Relaxed structures from a DFT study of the reaction Si-N + H2 → Si-H + H-N of one molecule with one Si-N bond in amorphous SiOCN with 11% H (modelled as Si40O40N18C10H14)

They can include metastable forms, forms that only their symmetry keeps from distorting, and reference structures, such as a clean host or a free molecule. Many lattices were held, and may come from another functional. Learned potentials proposed many of the starting structures, and made any amorphous part.

A cell of the film after the gas was taken out (10 C, 14 H, 18 N, 40 O and 40 Si atoms), relaxed in r2SCAN+rVV10:
122
Lattice="11.6475 0.0188 0.1176 0.0186 11.5256 -0.0268 0.1177 -0.0266 11.4698" pbc="T T T"
O 2.357 11.365 0.013
O 0.127 4.122 0.339
H 6.21 3.097 0.386
Si 7.413 5.04 0.431
N 4.067 5.787 0.392
Si 5.22 7.084 0.619
O 11.578 6.92 0.744
O 7.426 9.299 0.734
C 9.289 5.105 0.751
Si 8.031 7.805 0.771
O 0.064 0.773 0.89
Si 10.322 3.562 0.952
N 6.83 6.569 1.025
H 3.687 8.896 1.018
Si 8.086 10.788 0.952
N 6.57 3.677 1.153
Si 11.21 10.787 1.275
C 4.403 8.375 1.662
Si 3.391 5.127 1.847
O 1.777 5.264 1.821
N 9.613 10.481 1.832
Si 0.696 6.491 2.046
H 5.124 9.136 1.97
O 7.173 0.062 2.069
N 9.037 7.658 2.136
O 3.987 3.645 2.151
O 0.666 10.244 2.189
Si 9.369 5.991 2.403
Si 5.566 3.343 2.541
H 11.301 2.203 2.764
C 10.568 3.02 2.776
N 1.67 7.765 2.816
Si 9.493 9.115 2.912
O 5.631 1.812 3.089
O 3.838 6.086 3.074
Si 3.429 7.674 3.058
H 9.631 2.579 3.154
O 8.273 5.168 3.288
C 10.952 5.994 3.28
Si 6.374 0.39 3.447
Si 0.818 9.168 3.369
O 5.339 10.664 3.669
O 5.909 4.353 3.775
N 10.856 8.783 3.904
O 8.242 9.319 3.936
Si 11.074 4.339 4.062
Si 7.021 5.387 4.29
O 6.673 6.989 4.299
H 1.785 4.002 4.366
Si 10.652 7.241 4.65
N 3.874 8.336 4.569
O 1.562 9.952 4.565
H 8.464 0.34 4.723
N 0.922 4.286 4.824
Si 7.694 8.136 4.93
Si 4.925 9.688 4.919
C 7.423 0.556 5.006
H 7.402 1.605 5.34
O 10.048 4.471 5.358
N 9.095 7.122 5.439
O 0.163 6.908 5.611
O 7.498 4.995 5.812
O 2.616 6.122 5.848
Si 1.089 5.597 5.933
C 6.551 9.232 5.937
Si 2.22 10.174 6.009
N 3.905 10.58 5.998
Si 3.337 7.551 6.052
Si 9.032 5.464 6.161
Si 7.053 11.035 6.495
O 4.72 7.212 6.795
O 1.367 11.37 6.76
N 2.323 8.667 6.923
O 5.758 0.212 7.339
Si 5.93 8.171 7.3
H 3.602 2.018 7.41
O 0.649 5.22 7.442
Si 4.528 10.724 7.61
O 8.172 11.065 7.667
N 9.519 5.249 7.793
H 2.232 3.04 7.891
O 6.847 7.058 8.115
Si 1.785 0.568 8.226
C 2.808 2.144 8.159
N 5.288 9.33 8.355
H 8.902 5.722 8.458
Si 11.05 4.984 8.563
Si 2.294 9.117 8.584
C 3.074 10.849 8.749
O 9.501 1.433 8.89
O 0.738 9.236 8.984
O 4.662 5.759 9.092
Si 8.848 11.456 9.083
O 9.972 10.29 9.193
N 11.543 3.488 9.334
Si 6.175 6.332 9.431
C 0.419 0.585 9.56
H 7.275 4.291 9.614
O 3.174 8.226 9.644
Si 10.747 2.012 9.76
O 11.039 6.031 9.822
Si 11.455 10.375 9.795
Si 3.488 2.331 9.898
Si 4.734 8.778 9.857
O 2.197 4.958 10.089
N 7.152 5.13 10.182
O 4.412 3.583 10.265
Si 3.822 5.099 10.316
O 4.44 1.095 10.375
Si 3.702 11.191 10.435
Si 1.105 3.802 10.479
N 5.742 7.61 10.499
H 6.9 11.24 10.6
C 7.92 0.066 10.763
N 2.055 2.422 10.9
O 4.732 10.048 10.888
H 7.833 1.144 10.951
O 9.217 7.518 11.005
Si 1.292 0.913 11.171
O 10.098 2.36 11.278
Si 10.412 6.393 11.27
O 11.436 9.953 11.354

A cell of the film with the gas or its products, at a minimum along the reaction's path (10 C, 16 H, 18 N, 40 O and 40 Si atoms), relaxed in r2SCAN+rVV10:
124
Lattice="11.2097 -0.1051 0.1623 -0.1026 11.5566 -0.0833 0.1609 -0.0828 11.475" pbc="T T T"
O 4.035 5.916 0.05
H 6.257 1.813 0.208
Si 4.438 4.338 0.192
Si 5.146 7.054 0.242
C 6.155 0.729 0.376
O 10.273 9.069 0.444
O 0.037 1.149 0.468
Si 3.451 9.267 0.509
Si 0.541 9.839 0.454
Si 8.248 7.213 0.638
N 1.834 8.72 0.624
C 6.701 6.175 0.793
Si 7.931 0.314 0.935
Si 4.35 0.566 0.973
H 0.299 3.691 1.093
O 4.483 8.192 1.172
O 8.819 1.655 1.328
O 3.833 10.617 1.348
H 1.665 8.149 1.454
Si 10.392 1.64 1.843
N 0.031 3.21 1.948
N 4.861 4.229 1.932
O 0.503 10.381 2.022
O 8.918 7.153 2.085
O 7.812 10.854 2.128
O 4.081 1.678 2.193
Si 6.154 5.338 2.331
N 7.622 4.617 2.875
Si 4.511 2.999 3.136
Si 8.761 5.912 3.111
N 10.468 0.698 3.252
O 10.151 5.178 3.272
Si 11.192 3.983 3.539
O 5.79 6.45 3.495
Si 10.879 10.675 3.51
O 6.889 8.875 3.572
Si 7.905 10.138 3.571
H 0.774 7.907 3.848
O 5.963 2.768 3.878
N 9.543 9.599 3.899
O 8.43 2.077 3.972
Si 7.458 3.366 4.047
O 1.163 5.018 3.966
Si 6.689 7.489 4.396
Si 9.863 1.59 4.551
H 2.392 2.983 4.562
C 8.428 6.839 4.604
O 10.797 2.913 4.71
O 0.575 10.925 4.749
C 3.43 3.282 4.764
C 0.292 7.689 4.812
O 7.381 11.123 4.774
Si 9.694 8.184 4.934
H 3.837 2.427 5.337
Si 0.629 5.907 5.28
H 0.783 8.354 5.54
N 7.911 4.038 5.552
Si 8.723 5.541 5.821
O 5.907 7.808 5.777
N 9.762 0.555 5.914
O 4.149 5.959 6.02
Si 8.125 0.162 6.228
Si 3.217 4.625 6.201
N 10.391 5.249 6.218
O 1.78 5.442 6.328
Si 11.282 -0.147 6.408
O 9.228 8.581 6.458
O 7.412 1.569 6.668
Si 4.869 7.167 6.845
O 0.733 1.264 6.936
Si 7.811 3.123 7
O 7.973 6.113 7.112
O 0.138 10.335 7.276
O 7.955 10.622 7.317
O 4.116 8.4 7.587
H 3.259 11.287 7.595
O 3.388 3.848 7.665
Si 10.541 4.491 7.753
Si 8.554 9.169 7.8
H 1.587 7.592 7.896
N 9.236 3.382 7.96
O 0.62 3.68 7.973
N 6.608 3.863 7.982
O 5.522 6.329 8.05
Si 6.909 5.543 8.174
Si 0.648 2.098 8.349
O 7.152 8.645 8.469
N 3.178 10.844 8.503
H 9.84 11.351 8.476
C 1.645 8.285 8.741
Si 0.297 9.541 8.747
Si 3.284 9.162 8.786
H 9.181 11.38 8.801
O 10.569 5.719 8.851
O 4.827 2.103 9.045
Si 3.376 2.908 9.029
N 2.135 1.714 9.067
C 9.773 8.708 9.187
Si 6.215 2.877 9.324
O 7.586 1.948 9.503
Si 9.078 2.685 9.563
C 7.763 6.17 9.619
Si 9.546 6.732 9.591
N 10.534 1.718 9.659
H 1.51 7.69 9.657
Si 2.523 0.207 9.845
Si 7.034 7.829 9.855
C 0.779 10.769 10.202
O 5.509 7.681 10.281
O 3.747 9.377 10.37
N 6.029 3.901 10.694
H 6.27 0.23 10.829
Si 10.723 0.369 10.758
C 3.131 3.592 10.778
H 2.433 4.439 10.778
Si 9.265 9.436 10.848
N 8.832 3.823 10.852
Si 7.43 4.896 10.927
N 9.074 11.138 11.064
O 3.465 0.649 11.152
H 9.676 4.311 11.15
O 9.71 6.537 11.231
H 2.627 2.752 11.259
N 7.871 8.531 11.257

A cell of the film after the reaction (10 C, 16 H, 18 N, 40 O and 40 Si atoms), relaxed in r2SCAN+rVV10:
124
Lattice="11.2097 -0.1051 0.1623 -0.1026 11.5566 -0.0833 0.1609 -0.0828 11.475" pbc="T T T"
O 4.045 5.925 0.033
H 6.157 1.82 0.24
Si 4.442 4.347 0.178
Si 5.153 7.067 0.219
C 6.052 0.741 0.442
Si 0.569 9.912 0.442
O 10.966 0.858 0.494
Si 3.406 9.251 0.492
O 10.211 9.298 0.497
Si 8.238 7.199 0.624
N 1.787 8.692 0.592
C 6.697 6.165 0.779
H 0.235 3.606 0.943
Si 4.257 0.576 1.012
Si 7.776 0.339 1.057
O 4.477 8.205 1.145
O 3.74 10.614 1.343
O 8.694 1.656 1.365
H 1.611 8.127 1.425
Si 10.31 1.572 1.748
N 0.01 3.125 1.813
N 4.858 4.226 1.92
O 0.586 10.406 2.03
O 8.873 7.188 2.084
O 4.007 1.685 2.232
O 7.758 10.877 2.227
Si 6.161 5.328 2.321
N 7.629 4.606 2.868
Si 4.488 3.011 3.138
O 10.183 5.177 3.066
Si 8.78 5.907 3.075
N 10.428 0.673 3.192
Si 11.183 3.956 3.387
O 5.811 6.444 3.487
Si 10.909 10.679 3.489
O 6.913 8.867 3.601
Si 7.931 10.124 3.655
H 0.776 7.919 3.817
O 5.947 2.769 3.862
O 1.144 4.977 3.873
N 9.581 9.591 3.891
O 8.374 2.022 3.994
Si 7.449 3.35 4.036
Si 6.723 7.466 4.395
Si 9.852 1.581 4.492
O 10.753 2.93 4.581
H 2.387 3.023 4.561
C 8.472 6.818 4.588
O 0.606 10.948 4.719
C 3.432 3.298 4.759
C 0.313 7.666 4.782
Si 9.724 8.18 4.935
O 7.444 11.014 4.952
Si 0.64 5.867 5.199
H 3.826 2.43 5.322
N 7.914 4.028 5.535
H 0.829 8.296 5.524
Si 8.743 5.524 5.802
O 5.954 7.784 5.781
N 9.825 0.596 5.89
O 4.172 5.965 6.035
Si 0.124 -0.025 6.229
Si 3.241 4.63 6.187
N 10.412 5.235 6.175
O 1.8 5.43 6.243
Si 8.236 0.175 6.33
O 9.213 8.622 6.441
O 7.457 1.561 6.711
Si 4.904 7.17 6.849
O 0.817 1.279 6.885
Si 7.83 3.129 6.992
O 8.006 6.104 7.096
O 0.172 10.344 7.25
O 8.255 10.766 7.543
O 4.179 8.42 7.585
H 3.376 11.323 7.604
O 3.409 3.861 7.654
Si 10.569 4.505 7.721
H 1.629 7.644 7.796
Si 8.663 9.202 7.843
N 9.241 3.435 7.946
O 0.657 3.697 7.895
N 6.623 3.861 7.973
O 5.568 6.338 8.053
Si 6.948 5.536 8.164
Si 0.685 2.12 8.291
O 7.22 8.696 8.461
N 3.253 10.87 8.502
C 1.679 8.306 8.667
Si 0.344 9.583 8.746
O 10.606 5.717 8.838
Si 3.313 9.181 8.765
N 2.155 1.723 9.043
O 4.847 2.103 9.035
Si 3.395 2.913 9.013
H 10.042 11.094 9.14
C 9.837 8.677 9.213
Si 6.233 2.877 9.318
O 7.615 1.957 9.518
Si 9.11 2.722 9.539
N 10.558 1.779 9.577
C 7.8 6.168 9.608
Si 9.59 6.724 9.596
H 1.548 7.681 9.563
Si 2.551 0.215 9.835
Si 7.049 7.822 9.812
C 0.901 10.748 10.214
H 8.213 11.392 10.162
O 5.528 7.681 10.252
Si 10.69 0.25 10.447
O 3.75 9.362 10.362
N 6.039 3.899 10.685
H 2.453 4.467 10.738
C 3.139 3.61 10.753
Si 9.233 9.41 10.829
H 6.166 0.206 10.911
N 8.85 3.836 10.85
Si 7.437 4.896 10.918
N 8.777 11.14 10.988
H 9.688 4.336 11.147
O 3.449 0.702 11.16
H 2.62 2.781 11.233
O 9.744 6.567 11.246
N 7.86 8.503 11.239

A cell of the film after the gas was taken out (10 C, 14 H, 18 N, 40 O and 40 Si atoms), relaxed in r2SCAN+rVV10:
122
Lattice="11.2097 -0.1051 0.1623 -0.1026 11.5566 -0.0833 0.1609 -0.0828 11.475" pbc="T T T"
H 6.264 1.794 0.205
Si 4.435 4.338 0.178
Si 5.159 7.048 0.21
C 6.157 0.712 0.388
O 0.004 1.247 0.369
O 10.282 9.035 0.474
Si 3.458 9.253 0.51
Si 0.549 9.811 0.467
Si 8.239 7.187 0.627
N 1.845 8.696 0.637
C 6.702 6.147 0.766
Si 7.927 0.307 0.972
Si 4.35 0.558 0.981
H 0.299 3.714 1.066
O 4.501 8.179 1.156
O 8.813 1.657 1.332
O 3.834 10.605 1.35
H 1.683 8.117 1.463
Si 10.4 1.661 1.808
N 0.037 3.233 1.923
N 4.857 4.232 1.921
O 0.515 10.392 2.018
O 8.882 7.171 2.084
O 4.077 1.675 2.196
O 7.791 10.917 2.223
Si 6.159 5.335 2.316
N 7.63 4.62 2.868
Si 4.506 3.002 3.129
Si 8.76 5.927 3.109
N 10.5 0.715 3.225
O 10.166 5.217 3.235
Si 11.197 4.016 3.509
O 5.803 6.457 3.475
Si 10.887 10.683 3.507
O 6.888 8.89 3.591
Si 7.911 10.147 3.64
O 5.961 2.768 3.861
H 0.769 7.933 3.9
N 9.557 9.605 3.902
O 8.42 2.06 3.969
Si 7.458 3.361 4.03
O 1.162 5.044 3.961
Si 6.69 7.493 4.393
Si 9.876 1.61 4.52
H 2.388 2.985 4.556
C 8.434 6.851 4.609
O 10.786 2.948 4.672
C 3.426 3.285 4.761
O 0.578 10.905 4.755
C 0.284 7.699 4.859
Si 9.689 8.204 4.962
O 7.432 11.022 4.953
H 3.831 2.428 5.33
Si 0.615 5.906 5.29
N 7.896 4.04 5.534
H 0.779 8.35 5.596
Si 8.714 5.539 5.813
O 5.89 7.797 5.766
N 9.809 0.611 5.901
O 4.12 5.96 6.042
Si 0.094 -0.018 6.242
Si 3.197 4.618 6.208
N 10.376 5.238 6.217
Si 8.217 0.184 6.333
O 1.754 5.417 6.341
O 9.182 8.65 6.463
O 7.418 1.568 6.674
Si 4.858 7.171 6.845
O 0.838 1.279 6.863
Si 7.785 3.131 6.981
O 7.958 6.111 7.097
O 0.066 10.421 7.346
O 4.13 8.422 7.583
O 8.262 10.8 7.562
H 3.259 11.314 7.617
O 3.348 3.834 7.67
Si 10.519 4.472 7.751
N 9.207 3.375 7.936
H 1.594 7.621 7.855
Si 8.637 9.234 7.867
O 0.573 3.639 8
N 6.578 3.869 7.962
O 5.522 6.348 8.053
Si 6.901 5.546 8.165
Si 0.628 2.042 8.303
O 7.198 8.713 8.472
N 3.166 10.856 8.515
C 1.653 8.3 8.712
O 10.572 5.704 8.845
Si 3.289 9.173 8.783
Si 0.306 9.555 8.767
O 4.785 2.1 9.032
Si 3.332 2.901 9.038
N 2.086 1.704 9.1
C 9.813 8.688 9.222
Si 6.177 2.871 9.298
N 10.434 1.526 9.486
O 7.526 1.918 9.463
Si 9.034 2.602 9.497
C 7.769 6.172 9.603
Si 9.558 6.717 9.595
H 1.508 7.689 9.616
Si 7.053 7.847 9.832
Si 2.508 0.203 9.871
C 0.782 10.744 10.237
O 5.527 7.699 10.261
O 3.739 9.371 10.371
Si 10.695 0.327 10.724
N 6.02 3.889 10.674
H 6.28 0.202 10.846
C 3.114 3.589 10.787
N 8.829 3.766 10.788
H 2.418 4.438 10.793
Si 7.437 4.868 10.896
Si 9.28 9.411 10.878
H 9.683 4.25 11.07
N 9.072 11.107 11.097
O 3.461 0.649 11.165
O 9.707 6.499 11.236
H 2.616 2.753 11.278
N 7.878 8.514 11.257
O 4.203 5.834 11.485
